Relaxed structures from a DFT study of HCl adsorbed on AlN(0001), with OH on three in four of the top Al atoms and H2O on the rest

They can include metastable forms and reference structures, such as a clean host or a free molecule. Learned potentials proposed many of the starting structures, and made any amorphous part.

A slab (Al48ClH25N48O12), relaxed in r2SCAN+rVV10 with the first 57 atoms held:
134
Lattice="10.7517 0 0 -5.3759 9.3113 0 0 0 28" pbc="T T F"
H 1.787 0.009 5.001
H -0.886 1.552 5
H 1.787 3.095 5.001
H 7.163 3.113 5
H 4.49 4.656 5.001
H 1.786 6.216 5.001
H 7.163 6.199 5.001
H -0.886 7.76 5.001
H 1.787 9.302 5.001
N 7.169 0.002 6.023
N 4.48 1.552 6.023
N 9.854 1.552 6.022
N 1.793 3.105 6.023
N 7.169 3.102 6.023
N -0.896 4.656 6.023
N 4.478 4.656 6.023
N -3.583 6.209 6.023
N 1.793 6.206 6.023
N -0.898 7.76 6.023
N 4.48 7.759 6.023
N -3.583 9.31 6.023
Al 3.62 0.064 6.588
Al 0.896 1.552 6.617
Al 6.199 1.552 6.587
Al 3.621 3.04 6.587
Al -1.756 3.167 6.588
Al 0.823 4.655 6.587
Al 6.272 4.655 6.618
Al -1.755 6.144 6.587
Al 3.62 6.271 6.587
Al 0.896 7.76 6.617
Al 6.199 7.759 6.587
Al 3.621 9.248 6.588
N 3.584 0 8.482
N 8.96 0 8.482
N 0.896 1.552 8.482
N 6.272 1.552 8.482
N -1.792 3.104 8.482
N 3.584 3.104 8.482
N 0.896 4.656 8.482
N 6.272 4.656 8.482
N -1.792 6.207 8.482
N 3.584 6.207 8.482
N -4.48 7.759 8.482
N 0.896 7.759 8.482
Al 1.792 0 9.071
Al 7.168 0 9.071
Al -0.896 1.552 9.071
Al 4.48 1.552 9.071
Al 1.792 3.104 9.071
Al 7.168 3.104 9.071
Al -0.896 4.656 9.071
Al 4.48 4.656 9.071
Al -3.584 6.207 9.071
Al 1.792 6.207 9.071
Al -0.896 7.759 9.071
Al 4.48 7.759 9.071
N 1.784 0.01 10.942
N 9.846 1.556 10.947
N -3.577 6.2 10.941
N 4.485 7.758 10.944
N 4.486 1.552 10.953
N 1.797 3.105 10.956
N 7.159 3.107 10.95
N -0.884 4.649 10.955
N 4.479 4.652 10.95
N 1.786 6.215 10.968
N -0.89 7.758 10.96
N 1.787 9.305 10.963
Al 3.578 0.007 11.545
Al -4.471 7.753 11.544
Al 0.881 1.564 11.554
Al 6.274 1.557 11.583
Al 3.591 3.097 11.584
Al 8.946 3.111 11.577
Al 0.902 4.65 11.587
Al 6.27 4.659 11.573
Al -1.788 6.193 11.562
Al 3.592 6.208 11.556
Al 0.893 7.763 11.589
Al 3.589 9.307 11.561
N 0.861 1.567 13.422
N 8.929 3.121 13.449
N 6.26 4.681 13.439
N -1.776 6.186 13.435
N 3.594 6.217 13.43
N -4.452 7.755 13.412
N -1.823 9.308 13.416
N 3.59 9.294 13.437
N 6.28 1.543 13.472
N 3.604 3.083 13.473
N 0.93 4.653 13.489
N 0.881 7.764 13.523
Al 1.761 0.014 13.964
Al 7.189 0.014 14.05
Al 9.817 1.571 14.043
Al 1.82 6.208 14.017
Al -0.945 7.75 14.002
Al 4.517 7.759 14.045
Al 4.485 1.517 14.095
Al 1.806 3.069 14.083
Al 7.136 3.133 14.111
Al -0.887 4.639 14.102
Al 4.486 4.656 14.059
Al -3.572 6.205 14.057
O 1.505 0.113 15.795
O 4.382 1.059 15.778
O 9.58 1.446 15.778
O 1.75 2.762 15.815
O 6.807 3.392 15.786
O -0.894 4.592 15.828
O 4.187 4.822 15.798
O -3.476 6.372 15.808
O -1.204 7.839 15.814
O 4.704 7.868 15.793
O 2.106 6.248 15.866
O 2.119 9.256 15.853
H 8.393 0.428 15.999
H -1.239 8.843 16.041
H -4.748 8.993 16.031
H 1.512 1.084 16.057
H 2.975 5.716 16.06
H -2.026 7.333 16.087
H 2.23 7.145 16.233
H 5.222 7.14 16.166
H -1.207 2.277 16.27
H 2.504 3.047 16.34
H -0.082 4.55 16.336
H 7.439 5.527 16.253
H 4.844 4.427 16.385
H 4.934 1.366 16.531
H 6.871 2.771 16.532
H 6.927 0.367 16.648
Cl 6.33 1.299 18.031

A slab (Al48ClH25N48O12), relaxed in r2SCAN+rVV10 with the first 57 atoms held:
134
Lattice="10.7517 0 0 -5.3759 9.3113 0 0 0 28" pbc="T T F"
H 1.787 0.009 5.001
H -0.886 1.552 5
H 1.787 3.095 5.001
H 7.163 3.113 5
H 4.49 4.656 5.001
H 1.786 6.216 5.001
H 7.163 6.199 5.001
H -0.886 7.76 5.001
H 1.787 9.302 5.001
N 7.169 0.002 6.023
N 4.48 1.552 6.023
N 9.854 1.552 6.022
N 1.793 3.105 6.023
N 7.169 3.102 6.023
N -0.896 4.656 6.023
N 4.478 4.656 6.023
N -3.583 6.209 6.023
N 1.793 6.206 6.023
N -0.898 7.76 6.023
N 4.48 7.759 6.023
N -3.583 9.31 6.023
Al 3.62 0.064 6.588
Al 0.896 1.552 6.617
Al 6.199 1.552 6.587
Al 3.621 3.04 6.587
Al -1.756 3.167 6.588
Al 0.823 4.655 6.587
Al 6.272 4.655 6.618
Al -1.755 6.144 6.587
Al 3.62 6.271 6.587
Al 0.896 7.76 6.617
Al 6.199 7.759 6.587
Al 3.621 9.248 6.588
N 3.584 0 8.482
N 8.96 0 8.482
N 0.896 1.552 8.482
N 6.272 1.552 8.482
N -1.792 3.104 8.482
N 3.584 3.104 8.482
N 0.896 4.656 8.482
N 6.272 4.656 8.482
N -1.792 6.207 8.482
N 3.584 6.207 8.482
N -4.48 7.759 8.482
N 0.896 7.759 8.482
Al 1.792 0 9.071
Al 7.168 0 9.071
Al -0.896 1.552 9.071
Al 4.48 1.552 9.071
Al 1.792 3.104 9.071
Al 7.168 3.104 9.071
Al -0.896 4.656 9.071
Al 4.48 4.656 9.071
Al -3.584 6.207 9.071
Al 1.792 6.207 9.071
Al -0.896 7.759 9.071
Al 4.48 7.759 9.071
N 1.785 0.006 10.943
N 9.851 1.555 10.939
N 7.158 3.109 10.946
N -3.578 6.2 10.944
N 4.485 7.754 10.943
N 4.479 1.556 10.956
N 1.796 3.109 10.961
N -0.887 4.652 10.952
N 4.482 4.652 10.96
N 1.784 6.209 10.971
N -0.889 7.764 10.96
N 1.789 9.302 10.955
Al -4.474 7.751 11.548
Al 3.592 9.307 11.549
Al 3.576 0.009 11.55
Al 0.886 1.562 11.552
Al 6.274 1.554 11.564
Al 3.587 3.102 11.598
Al 8.948 3.108 11.559
Al 0.893 4.649 11.601
Al 6.274 4.659 11.585
Al -1.786 6.198 11.559
Al 3.589 6.207 11.565
Al 0.897 7.761 11.588
N 3.552 0.005 13.43
N 6.282 1.536 13.439
N 0.867 1.559 13.414
N 8.931 3.108 13.421
N -1.769 6.202 13.428
N 3.587 6.217 13.439
N -4.461 7.753 13.419
N 3.596 9.298 13.416
N 3.596 3.09 13.5
N 0.896 4.651 13.514
N 6.278 4.676 13.464
N 0.89 7.766 13.514
Al 1.755 0.009 13.973
Al 7.197 0.014 14.032
Al 9.825 1.565 14.024
Al 1.81 6.202 14.042
Al -0.93 7.761 13.998
Al 4.507 7.763 14.045
Al 4.497 1.52 14.078
Al 1.783 3.073 14.112
Al 7.149 3.104 14.083
Al -0.928 4.632 14.096
Al 4.492 4.667 14.074
Al -3.561 6.223 14.074
O 1.544 0.152 15.799
O 4.597 1.1 15.786
O 9.523 1.474 15.769
O 1.659 2.685 15.808
O 6.838 2.973 15.795
O -1.238 4.505 15.801
O 4.3 4.948 15.8
O 2.092 6.24 15.843
O -3.369 6.442 15.811
O -1.097 7.901 15.823
O 4.647 7.912 15.792
O 7.514 0.021 15.854
H 8.354 0.686 15.983
H 1.524 1.164 16.028
H 2.993 5.783 16.009
H -1.021 8.907 16.049
H -1.975 7.514 16.098
H -4.676 9.012 16.073
H -1.206 2.337 16.207
H -2.821 5.726 16.175
H 4.975 7.117 16.231
H 2.448 8.478 16.205
H 5.319 1.531 16.266
H 7.404 3.464 16.395
H 4.659 4.339 16.451
H -0.606 4.678 16.533
H 1.55 3.293 16.565
H 1.5 5.814 16.613
Cl 0.866 4.836 17.94

A slab (Al48ClH25N48O12), relaxed in r2SCAN+rVV10 with the first 57 atoms held:
134
Lattice="10.7517 0 0 -5.3759 9.3113 0 0 0 28" pbc="T T F"
H 1.787 0.009 5.001
H -0.886 1.552 5
H 1.787 3.095 5.001
H 7.163 3.113 5
H 4.49 4.656 5.001
H 1.786 6.216 5.001
H 7.163 6.199 5.001
H -0.886 7.76 5.001
H 1.787 9.302 5.001
N 7.169 0.002 6.023
N 4.48 1.552 6.023
N 9.854 1.552 6.022
N 1.793 3.105 6.023
N 7.169 3.102 6.023
N -0.896 4.656 6.023
N 4.478 4.656 6.023
N -3.583 6.209 6.023
N 1.793 6.206 6.023
N -0.898 7.76 6.023
N 4.48 7.759 6.023
N -3.583 9.31 6.023
Al 3.62 0.064 6.588
Al 0.896 1.552 6.617
Al 6.199 1.552 6.587
Al 3.621 3.04 6.587
Al -1.756 3.167 6.588
Al 0.823 4.655 6.587
Al 6.272 4.655 6.618
Al -1.755 6.144 6.587
Al 3.62 6.271 6.587
Al 0.896 7.76 6.617
Al 6.199 7.759 6.587
Al 3.621 9.248 6.588
N 3.584 0 8.482
N 8.96 0 8.482
N 0.896 1.552 8.482
N 6.272 1.552 8.482
N -1.792 3.104 8.482
N 3.584 3.104 8.482
N 0.896 4.656 8.482
N 6.272 4.656 8.482
N -1.792 6.207 8.482
N 3.584 6.207 8.482
N -4.48 7.759 8.482
N 0.896 7.759 8.482
Al 1.792 0 9.071
Al 7.168 0 9.071
Al -0.896 1.552 9.071
Al 4.48 1.552 9.071
Al 1.792 3.104 9.071
Al 7.168 3.104 9.071
Al -0.896 4.656 9.071
Al 4.48 4.656 9.071
Al -3.584 6.207 9.071
Al 1.792 6.207 9.071
Al -0.896 7.759 9.071
Al 4.48 7.759 9.071
N 1.782 0.005 10.943
N 9.847 1.553 10.942
N 7.164 3.107 10.949
N -3.578 6.201 10.943
N -0.895 7.763 10.95
N 4.482 1.556 10.957
N 1.795 3.106 10.958
N -0.882 4.651 10.952
N 4.479 4.654 10.965
N 1.79 6.211 10.966
N 4.48 7.75 10.951
N 1.791 9.308 10.954
Al 3.575 0.008 11.546
Al 0.88 1.56 11.554
Al 6.276 1.555 11.57
Al -1.794 3.11 11.567
Al 3.583 3.099 11.589
Al 0.902 4.654 11.601
Al 6.278 4.658 11.569
Al -1.783 6.197 11.555
Al 3.582 6.208 11.586
Al 6.274 7.75 11.551
Al 0.892 7.762 11.571
Al 3.591 9.306 11.56
N 3.551 0.008 13.422
N 0.858 1.552 13.413
N 8.95 3.118 13.438
N 6.282 4.668 13.443
N -1.767 6.197 13.425
N -4.464 7.745 13.423
N 3.591 9.291 13.433
N 6.286 1.55 13.46
N 3.591 3.092 13.491
N 0.918 4.652 13.502
N 3.585 6.203 13.486
N 0.873 7.778 13.459
Al 1.755 0.007 13.968
Al 7.185 -0.001 14.016
Al 4.497 4.654 14.02
Al -0.925 7.762 13.987
Al 4.488 1.52 14.081
Al 9.82 1.556 14.058
Al 1.776 3.062 14.097
Al 7.176 3.114 14.065
Al -0.891 4.644 14.098
Al -3.555 6.215 14.057
Al 1.783 6.226 14.095
Al 4.505 7.759 14.082
O 1.539 0.109 15.793
O 4.51 1.115 15.788
O 9.52 1.463 15.779
O 1.657 2.655 15.79
O 6.913 3.227 15.808
O -1.04 4.551 15.834
O 4.761 4.632 15.816
O -3.376 6.401 15.805
O 1.708 6.566 15.81
O -1.194 7.866 15.804
O 4.696 7.909 15.82
O 1.965 9.061 15.831
H 1.531 1.113 16.025
H -2.075 7.421 16.029
H 1.91 8.026 16.018
H -4.695 8.963 16.047
H 5.615 4.156 16.067
H -1.164 8.842 16.067
H 8.189 0.125 16.165
H -2.93 5.638 16.203
H -0.905 2.22 16.28
H 4.969 7.128 16.312
H 5.14 1.547 16.371
H 7.661 3.075 16.393
H -0.367 4.952 16.391
H 2.012 3.191 16.529
H 2.053 5.994 16.532
H 4.059 4.597 16.593
Cl 2.797 4.609 17.859

A slab (Al48ClH25N48O12), relaxed in r2SCAN+rVV10 with the first 57 atoms held:
134
Lattice="10.7517 0 0 -5.3759 9.3113 0 0 0 28" pbc="T T F"
H 1.787 0.009 5.001
H -0.886 1.552 5
H 1.787 3.095 5.001
H 7.163 3.113 5
H 4.49 4.656 5.001
H 1.786 6.216 5.001
H 7.163 6.199 5.001
H -0.886 7.76 5.001
H 1.787 9.302 5.001
N 7.169 0.002 6.023
N 4.48 1.552 6.023
N 9.854 1.552 6.022
N 1.793 3.105 6.023
N 7.169 3.102 6.023
N -0.896 4.656 6.023
N 4.478 4.656 6.023
N -3.583 6.209 6.023
N 1.793 6.206 6.023
N -0.898 7.76 6.023
N 4.48 7.759 6.023
N -3.583 9.31 6.023
Al 3.62 0.064 6.588
Al 0.896 1.552 6.617
Al 6.199 1.552 6.587
Al 3.621 3.04 6.587
Al -1.756 3.167 6.588
Al 0.823 4.655 6.587
Al 6.272 4.655 6.618
Al -1.755 6.144 6.587
Al 3.62 6.271 6.587
Al 0.896 7.76 6.617
Al 6.199 7.759 6.587
Al 3.621 9.248 6.588
N 3.584 0 8.482
N 8.96 0 8.482
N 0.896 1.552 8.482
N 6.272 1.552 8.482
N -1.792 3.104 8.482
N 3.584 3.104 8.482
N 0.896 4.656 8.482
N 6.272 4.656 8.482
N -1.792 6.207 8.482
N 3.584 6.207 8.482
N -4.48 7.759 8.482
N 0.896 7.759 8.482
Al 1.792 0 9.071
Al 7.168 0 9.071
Al -0.896 1.552 9.071
Al 4.48 1.552 9.071
Al 1.792 3.104 9.071
Al 7.168 3.104 9.071
Al -0.896 4.656 9.071
Al 4.48 4.656 9.071
Al -3.584 6.207 9.071
Al 1.792 6.207 9.071
Al -0.896 7.759 9.071
Al 4.48 7.759 9.071
N 1.782 0.008 10.947
N 9.848 1.556 10.944
N 7.172 6.197 10.945
N 4.484 7.755 10.946
N 4.484 1.554 10.956
N 1.797 3.105 10.958
N 7.16 3.109 10.951
N -0.882 4.65 10.953
N 4.481 4.654 10.956
N 1.788 6.211 10.961
N -0.896 7.762 10.956
N 1.79 9.306 10.957
Al 3.576 0.01 11.547
Al -4.475 7.749 11.547
Al 0.881 1.564 11.558
Al 6.276 1.556 11.573
Al 3.59 3.103 11.59
Al 8.951 3.111 11.569
Al 0.905 4.653 11.595
Al 6.269 4.657 11.586
Al -1.787 6.193 11.556
Al 3.587 6.206 11.57
Al 0.894 7.758 11.572
Al 3.592 9.307 11.553
N 3.55 0.005 13.43
N 0.857 1.56 13.427
N 8.937 3.12 13.439
N -1.772 6.19 13.428
N 3.589 6.217 13.446
N -4.458 7.747 13.421
N 3.592 9.296 13.428
N 6.287 1.543 13.461
N 3.603 3.088 13.482
N 0.926 4.651 13.494
N 6.268 4.67 13.464
N 0.875 7.768 13.47
Al 1.755 0.009 13.963
Al 9.81 1.565 14.048
Al -0.927 7.755 13.971
Al 4.504 7.755 14.048
Al 1.81 9.308 14.005
Al 4.491 1.523 14.084
Al 1.8 3.069 14.087
Al 7.157 3.121 14.093
Al -0.886 4.636 14.09
Al 4.478 4.669 14.088
Al -3.563 6.205 14.064
Al 1.809 6.22 14.076
O 1.464 0.081 15.803
O 4.521 1.114 15.797
O 9.546 1.484 15.782
O 1.766 2.673 15.805
O 6.911 3.212 15.826
O -0.949 4.499 15.825
O 4.36 4.816 15.829
O -3.378 6.416 15.814
O 1.88 6.49 15.823
O -1.157 7.796 15.793
O 4.717 7.933 15.801
O 2.005 9.07 15.835
H 1.445 1.073 16.026
H -2.021 7.31 16.033
H 2.016 8.06 16.03
H -4.814 8.905 15.977
H 8.224 0.177 16.14
H -1.126 8.745 16.111
H -0.973 2.311 16.229
H 4.976 7.107 16.233
H 5.194 1.553 16.328
H 5.065 4.368 16.313
H -0.267 4.931 16.346
H -3.153 5.594 16.271
H 2.608 6.018 16.255
H 7.619 2.884 16.386
H 2.48 3.006 16.358
H -3.15 8.869 17.533
Cl -2.627 8.656 18.696

A slab (Al48ClH25N48O12), relaxed in r2SCAN+rVV10 with the first 57 atoms held:
134
Lattice="10.7517 0 0 -5.3759 9.3113 0 0 0 28" pbc="T T F"
H 1.787 0.009 5.001
H -0.886 1.552 5
H 1.787 3.095 5.001
H 7.163 3.113 5
H 4.49 4.656 5.001
H 1.786 6.216 5.001
H 7.163 6.199 5.001
H -0.886 7.76 5.001
H 1.787 9.302 5.001
N 7.169 0.002 6.023
N 4.48 1.552 6.023
N 9.854 1.552 6.022
N 1.793 3.105 6.023
N 7.169 3.102 6.023
N -0.896 4.656 6.023
N 4.478 4.656 6.023
N -3.583 6.209 6.023
N 1.793 6.206 6.023
N -0.898 7.76 6.023
N 4.48 7.759 6.023
N -3.583 9.31 6.023
Al 3.62 0.064 6.588
Al 0.896 1.552 6.617
Al 6.199 1.552 6.587
Al 3.621 3.04 6.587
Al -1.756 3.167 6.588
Al 0.823 4.655 6.587
Al 6.272 4.655 6.618
Al -1.755 6.144 6.587
Al 3.62 6.271 6.587
Al 0.896 7.76 6.617
Al 6.199 7.759 6.587
Al 3.621 9.248 6.588
N 3.584 0 8.482
N 8.96 0 8.482
N 0.896 1.552 8.482
N 6.272 1.552 8.482
N -1.792 3.104 8.482
N 3.584 3.104 8.482
N 0.896 4.656 8.482
N 6.272 4.656 8.482
N -1.792 6.207 8.482
N 3.584 6.207 8.482
N -4.48 7.759 8.482
N 0.896 7.759 8.482
Al 1.792 0 9.071
Al 7.168 0 9.071
Al -0.896 1.552 9.071
Al 4.48 1.552 9.071
Al 1.792 3.104 9.071
Al 7.168 3.104 9.071
Al -0.896 4.656 9.071
Al 4.48 4.656 9.071
Al -3.584 6.207 9.071
Al 1.792 6.207 9.071
Al -0.896 7.759 9.071
Al 4.48 7.759 9.071
N 1.782 0.008 10.947
N 9.847 1.556 10.945
N 7.171 6.197 10.945
N 4.484 7.755 10.946
N 4.484 1.554 10.955
N 1.797 3.105 10.957
N 7.161 3.109 10.952
N -0.883 4.65 10.954
N 4.481 4.654 10.955
N 1.788 6.212 10.961
N -0.896 7.762 10.955
N 1.79 9.305 10.957
Al 3.576 0.01 11.547
Al 6.276 7.749 11.548
Al 0.881 1.565 11.558
Al 6.276 1.556 11.572
Al 3.59 3.103 11.587
Al 8.951 3.111 11.573
Al 0.905 4.653 11.592
Al 6.269 4.657 11.585
Al -1.787 6.194 11.556
Al 3.587 6.207 11.571
Al 0.892 7.758 11.574
Al 3.592 9.306 11.555
N 3.551 0.006 13.428
N 0.857 1.562 13.428
N 8.939 3.119 13.448
N -1.773 6.192 13.428
N 3.588 6.216 13.446
N -4.459 7.747 13.42
N 3.592 9.294 13.429
N 6.288 1.543 13.46
N 3.603 3.089 13.475
N 0.927 4.651 13.489
N 6.268 4.668 13.463
N 0.872 7.768 13.477
Al 1.755 0.01 13.96
Al -0.932 7.757 13.98
Al 1.81 9.308 14.004
Al 4.489 1.525 14.077
Al 9.814 1.56 14.052
Al 1.802 3.071 14.086
Al 7.156 3.119 14.094
Al -0.883 4.64 14.085
Al 4.477 4.668 14.085
Al -3.566 6.205 14.06
Al 1.809 6.218 14.076
Al 4.504 7.753 14.056
O 1.518 0.065 15.794
O 4.53 1.132 15.795
O 9.547 1.441 15.783
O 1.791 2.702 15.809
O 6.897 3.204 15.825
O -0.917 4.549 15.826
O 4.367 4.794 15.831
O -3.377 6.399 15.815
O 1.873 6.476 15.827
O -1.198 7.812 15.805
O 4.708 7.893 15.807
O 2.015 9.081 15.837
H -2.074 7.325 16.02
H 2.033 8.077 16.035
H -4.726 8.896 16.021
H 8.243 0.194 16.121
H 1.51 1.034 16.061
H -1.186 8.769 16.096
H 2.609 6.009 16.248
H 4.957 7.053 16.216
H 5.238 1.562 16.289
H -0.967 2.23 16.287
H 2.526 3.052 16.323
H 5.091 4.348 16.289
H -0.178 4.951 16.294
H -3.125 5.574 16.253
H 7.591 2.916 16.423
Cl -1.818 3.641 18.548
H 8.547 3.082 19.635

A slab (Al48ClH25N48O12), relaxed in r2SCAN+rVV10 with the first 57 atoms held:
134
Lattice="10.7517 0 0 -5.3759 9.3113 0 0 0 28" pbc="T T F"
H 1.787 0.009 5.001
H -0.886 1.552 5
H 1.787 3.095 5.001
H 7.163 3.113 5
H 4.49 4.656 5.001
H 1.786 6.216 5.001
H 7.163 6.199 5.001
H -0.886 7.76 5.001
H 1.787 9.302 5.001
N 7.169 0.002 6.023
N 4.48 1.552 6.023
N 9.854 1.552 6.022
N 1.793 3.105 6.023
N 7.169 3.102 6.023
N -0.896 4.656 6.023
N 4.478 4.656 6.023
N -3.583 6.209 6.023
N 1.793 6.206 6.023
N -0.898 7.76 6.023
N 4.48 7.759 6.023
N -3.583 9.31 6.023
Al 3.62 0.064 6.588
Al 0.896 1.552 6.617
Al 6.199 1.552 6.587
Al 3.621 3.04 6.587
Al -1.756 3.167 6.588
Al 0.823 4.655 6.587
Al 6.272 4.655 6.618
Al -1.755 6.144 6.587
Al 3.62 6.271 6.587
Al 0.896 7.76 6.617
Al 6.199 7.759 6.587
Al 3.621 9.248 6.588
N 3.584 0 8.482
N 8.96 0 8.482
N 0.896 1.552 8.482
N 6.272 1.552 8.482
N -1.792 3.104 8.482
N 3.584 3.104 8.482
N 0.896 4.656 8.482
N 6.272 4.656 8.482
N -1.792 6.207 8.482
N 3.584 6.207 8.482
N -4.48 7.759 8.482
N 0.896 7.759 8.482
Al 1.792 0 9.071
Al 7.168 0 9.071
Al -0.896 1.552 9.071
Al 4.48 1.552 9.071
Al 1.792 3.104 9.071
Al 7.168 3.104 9.071
Al -0.896 4.656 9.071
Al 4.48 4.656 9.071
Al -3.584 6.207 9.071
Al 1.792 6.207 9.071
Al -0.896 7.759 9.071
Al 4.48 7.759 9.071
N 1.782 0.008 10.947
N 9.848 1.556 10.944
N 7.161 3.109 10.95
N -3.579 6.197 10.946
N 4.484 7.754 10.946
N 4.483 1.554 10.954
N 1.796 3.106 10.958
N -0.883 4.65 10.954
N 4.482 4.654 10.955
N 1.788 6.211 10.962
N -0.896 7.761 10.956
N 1.79 9.305 10.957
Al 3.576 0.01 11.545
Al 6.277 7.748 11.548
Al 0.881 1.565 11.558
Al 6.276 1.556 11.568
Al 3.59 3.103 11.587
Al 8.951 3.11 11.569
Al 0.903 4.653 11.598
Al 6.269 4.657 11.586
Al -1.787 6.193 11.558
Al 3.587 6.206 11.57
Al 0.893 7.758 11.574
Al 3.593 9.306 11.554
N 3.551 0.007 13.426
N 0.859 1.563 13.427
N 8.938 3.115 13.44
N -1.769 6.191 13.432
N 3.589 6.215 13.445
N -4.458 7.747 13.421
N 3.593 9.293 13.429
N 6.285 1.543 13.454
N 3.603 3.09 13.476
N 0.922 4.653 13.501
N 6.27 4.669 13.465
N 0.874 7.77 13.475
Al 1.755 0.011 13.961
Al 7.186 0 14.003
Al 9.815 1.56 14.049
Al -0.93 7.759 13.977
Al 4.49 1.525 14.075
Al 1.802 3.071 14.089
Al 7.156 3.116 14.089
Al -0.89 4.633 14.091
Al 4.478 4.668 14.085
Al -3.563 6.207 14.065
Al 1.81 6.222 14.076
Al 4.505 7.753 14.056
O 1.523 0.067 15.795
O 4.545 1.133 15.793
O 9.564 1.47 15.786
O 1.789 2.699 15.811
O 6.908 3.16 15.826
O -1.005 4.475 15.825
O 4.365 4.799 15.83
O -3.367 6.4 15.818
O 1.895 6.501 15.823
O -1.18 7.831 15.802
O 4.711 7.899 15.806
O 2.018 9.093 15.836
H -2.057 7.362 16.027
H 2.048 8.087 16.031
H -4.721 8.9 16.023
H 8.239 0.213 16.124
H 1.514 1.037 16.062
H -1.152 8.794 16.086
H -0.956 2.3 16.228
H -3.047 5.584 16.228
H 2.627 6.026 16.244
H 4.955 7.06 16.221
H 5.264 1.56 16.276
H 2.507 3.066 16.336
H 5.082 4.356 16.3
H 7.667 2.936 16.369
H -0.364 4.904 16.398
Cl 0.49 6.103 18.507
H -0.065 5.693 19.587

A slab (Al48ClH25N48O12), relaxed in r2SCAN+rVV10 with the first 57 atoms held:
134
Lattice="10.7517 0 0 -5.3759 9.3113 0 0 0 28" pbc="T T F"
H 1.787 0.009 5.001
H -0.886 1.552 5
H 1.787 3.095 5.001
H 7.163 3.113 5
H 4.49 4.656 5.001
H 1.786 6.216 5.001
H 7.163 6.199 5.001
H -0.886 7.76 5.001
H 1.787 9.302 5.001
N 7.169 0.002 6.023
N 4.48 1.552 6.023
N 9.854 1.552 6.022
N 1.793 3.105 6.023
N 7.169 3.102 6.023
N -0.896 4.656 6.023
N 4.478 4.656 6.023
N -3.583 6.209 6.023
N 1.793 6.206 6.023
N -0.898 7.76 6.023
N 4.48 7.759 6.023
N -3.583 9.31 6.023
Al 3.62 0.064 6.588
Al 0.896 1.552 6.617
Al 6.199 1.552 6.587
Al 3.621 3.04 6.587
Al -1.756 3.167 6.588
Al 0.823 4.655 6.587
Al 6.272 4.655 6.618
Al -1.755 6.144 6.587
Al 3.62 6.271 6.587
Al 0.896 7.76 6.617
Al 6.199 7.759 6.587
Al 3.621 9.248 6.588
N 3.584 0 8.482
N 8.96 0 8.482
N 0.896 1.552 8.482
N 6.272 1.552 8.482
N -1.792 3.104 8.482
N 3.584 3.104 8.482
N 0.896 4.656 8.482
N 6.272 4.656 8.482
N -1.792 6.207 8.482
N 3.584 6.207 8.482
N -4.48 7.759 8.482
N 0.896 7.759 8.482
Al 1.792 0 9.071
Al 7.168 0 9.071
Al -0.896 1.552 9.071
Al 4.48 1.552 9.071
Al 1.792 3.104 9.071
Al 7.168 3.104 9.071
Al -0.896 4.656 9.071
Al 4.48 4.656 9.071
Al -3.584 6.207 9.071
Al 1.792 6.207 9.071
Al -0.896 7.759 9.071
Al 4.48 7.759 9.071
N 1.782 0.008 10.947
N 9.847 1.556 10.945
N 7.172 6.197 10.946
N 4.484 7.755 10.947
N 4.484 1.553 10.955
N 1.797 3.104 10.956
N 7.161 3.109 10.951
N -0.883 4.65 10.954
N 4.481 4.654 10.955
N 1.788 6.212 10.961
N -0.896 7.761 10.956
N 1.79 9.305 10.958
Al 3.576 0.009 11.547
Al 6.276 7.749 11.549
Al 0.881 1.565 11.558
Al 6.276 1.556 11.571
Al 3.59 3.103 11.586
Al 8.951 3.111 11.571
Al 0.905 4.653 11.591
Al 6.269 4.657 11.584
Al -1.787 6.194 11.558
Al 3.587 6.207 11.571
Al 0.893 7.758 11.574
Al 3.592 9.307 11.556
N 3.551 0.005 13.428
N 0.857 1.563 13.428
N 8.939 3.119 13.443
N -1.772 6.191 13.431
N 3.588 6.216 13.447
N -4.458 7.747 13.421
N 3.593 9.296 13.431
N 6.287 1.543 13.459
N 3.604 3.089 13.474
N 0.928 4.652 13.487
N 6.268 4.668 13.462
N 0.872 7.768 13.477
Al 1.754 0.01 13.962
Al -0.931 7.757 13.982
Al 1.809 9.309 14.005
Al 4.49 1.524 14.077
Al 9.814 1.563 14.054
Al 1.803 3.071 14.085
Al 7.157 3.118 14.091
Al -0.882 4.636 14.084
Al 4.477 4.667 14.084
Al -3.566 6.204 14.062
Al 1.808 6.218 14.075
Al 4.504 7.755 14.056
O 1.518 0.071 15.796
O 4.533 1.134 15.795
O 9.556 1.476 15.789
O 1.8 2.706 15.809
O 6.903 3.201 15.822
O -0.898 4.515 15.823
O 4.369 4.791 15.831
O -3.383 6.404 15.814
O 1.868 6.474 15.826
O -1.197 7.811 15.806
O 4.7 7.905 15.807
O 2.011 9.072 15.838
H -2.071 7.322 16.023
H 2.023 8.065 16.032
H -4.726 8.909 16.024
H 8.236 0.176 16.135
H 1.514 1.042 16.061
H -1.186 8.766 16.101
H -0.957 2.294 16.247
H 4.956 7.069 16.22
H 5.243 1.563 16.286
H 2.546 3.046 16.314
H 5.093 4.342 16.287
H -0.16 4.915 16.293
H -3.175 5.587 16.285
H 2.603 6.007 16.251
H 7.607 2.913 16.408
Cl -2.146 4.382 18.554
H 7.955 4.347 19.657
